Relaxed structures: Fm-3m PtSn2(111) on P63/mmc Lu(0001)

4 cells of PtSn2(111) on 7 of Lu(0001), with [01-1] along [5-4-10]; the film is strained by +1.4% and +1.4% in the plane and −1.7% along its normal. The learned potential PET-MAD placed the film on the substrate, for up to three pairs of terminations. DFT then relaxed up to 6 Å on each side of the interface, with the rest of the substrate held and the rest of the film rigid, and the same atoms of each slab alone.

The interface (35 Lu, 16 Pt and 32 Sn atoms), relaxed in r2SCAN+rVV10:
83
Lattice="-1.7499 9.0928 0 -6.9997 -6.0619 0 0 0 40.32" pbc="T T F"
Lu -7.003 -2.031 7.318
Lu -3.503 -2.031 7.318
Lu -5.253 1 7.318
Lu -1.753 1 7.318
Lu -7.003 4.031 7.318
Lu -3.503 4.031 7.318
Lu -1.753 7.061 7.318
Lu -7.002 -4.041 9.944
Lu -5.252 -1.01 9.944
Lu -1.752 -1.01 9.944
Lu -7.002 2.021 9.944
Lu -3.502 2.021 9.944
Lu -5.252 5.052 9.944
Lu -1.752 5.052 9.944
Lu -7 -2.021 12.658
Lu -3.5 -2.021 12.658
Lu -5.25 1.01 12.658
Lu -1.75 1.01 12.658
Lu -7 4.041 12.658
Lu -3.5 4.041 12.658
Lu -1.75 7.072 12.658
Lu -7.027 -3.914 15.211
Lu -1.627 -1.049 15.223
Lu -3.571 1.952 15.305
Lu -5.216 5.072 15.28
Lu -6.917 2.127 15.447
Lu -1.791 5.054 15.527
Lu -5.281 -1.05 15.642
Lu -1.655 0.923 17.567
Lu -5.416 -4.372 17.957
Lu -2.953 -2.121 18.032
Lu -8.353 1.255 18.25
Lu -3.956 3.653 18.17
Lu -7.676 -2.013 18.634
Lu -4.985 0.586 18.715
Sn -5.198 -2.013 20.183
Sn -6.416 2.838 20.194
Sn -2.169 1.517 20.293
Sn -2.966 5.728 20.28
Pt -7.158 0.108 20.732
Pt -6.513 -4.302 20.93
Pt -2.752 -1.087 20.936
Pt -3.925 3.312 21.287
Sn -1.971 8.325 21.959
Sn -4.688 0.727 22.075
Sn -1.136 3.825 22.066
Sn -5.578 5.311 22.125
Sn -2.838 -1.178 23.839
Sn -7.252 0.318 23.841
Sn -6.413 -4.256 23.859
Sn -3.746 3.333 23.998
Pt -1.11 3.849 24.85
Pt -1.988 8.384 24.826
Pt -4.617 0.807 24.865
Pt -5.503 5.389 24.867
Sn -5.498 -1.71 25.711
Sn -1.998 1.321 25.711
Sn -6.373 2.836 25.711
Sn -2.873 5.867 25.711
Sn -4.621 0.816 27.589
Sn -1.122 3.847 27.589
Sn -5.496 5.362 27.589
Sn -1.997 8.393 27.589
Pt -5.497 -1.71 28.483
Pt -1.997 1.321 28.483
Pt -6.372 2.837 28.483
Pt -2.872 5.868 28.483
Sn -6.373 -4.237 29.357
Sn -2.873 -1.206 29.357
Sn -7.248 0.309 29.357
Sn -3.748 3.34 29.357
Sn -5.489 -1.714 31.306
Sn -1.989 1.317 31.306
Sn -6.364 2.832 31.306
Sn -2.864 5.863 31.306
Pt -6.363 -4.242 32.051
Pt -2.864 -1.211 32.051
Pt -7.238 0.304 32.051
Pt -3.738 3.335 32.051
Sn -4.614 0.804 33.125
Sn -1.114 3.835 33.125
Sn -5.488 5.351 33.125
Sn -1.989 8.382 33.125

The strained slab of Fm-3m PtSn2(111) alone (16 Pt and 32 Sn atoms), relaxed in r2SCAN+rVV10:
48
Lattice="-1.7499 9.0928 0 -6.9997 -6.0619 0 0 0 26.88" pbc="T T F"
Sn -5.537 -1.8 7.009
Sn -2.038 1.231 7.009
Sn -6.412 2.747 7.009
Sn -2.913 5.778 7.009
Pt -6.401 -4.292 8.063
Pt -2.901 -1.261 8.063
Pt -7.276 0.255 8.063
Pt -3.776 3.286 8.064
Sn -4.652 0.758 8.776
Sn -1.152 3.788 8.776
Sn -5.527 5.304 8.776
Sn -2.027 8.335 8.776
Sn -6.385 -4.246 10.727
Sn -2.885 -1.215 10.727
Sn -7.26 0.301 10.727
Sn -3.76 3.331 10.727
Pt -4.637 0.8 11.597
Pt -1.137 3.831 11.597
Pt -5.512 5.347 11.597
Pt -2.012 8.378 11.597
Sn -5.515 -1.734 12.501
Sn -2.015 1.297 12.501
Sn -6.39 2.813 12.501
Sn -2.89 5.843 12.501
Sn -4.638 0.792 14.379
Sn -1.139 3.823 14.379
Sn -5.513 5.339 14.379
Sn -2.014 8.37 14.379
Pt -5.514 -1.733 15.273
Pt -2.014 1.298 15.273
Pt -6.389 2.813 15.273
Pt -2.889 5.844 15.273
Sn -6.39 -4.26 16.147
Sn -2.89 -1.229 16.147
Sn -7.265 0.286 16.147
Sn -3.765 3.317 16.147
Sn -5.506 -1.738 18.096
Sn -2.006 1.293 18.096
Sn -6.381 2.809 18.096
Sn -2.881 5.84 18.096
Pt -6.38 -4.266 18.841
Pt -2.881 -1.235 18.841
Pt -7.255 0.281 18.841
Pt -3.756 3.312 18.841
Sn -4.63 0.781 19.915
Sn -1.131 3.812 19.915
Sn -5.505 5.327 19.915
Sn -2.006 8.358 19.915
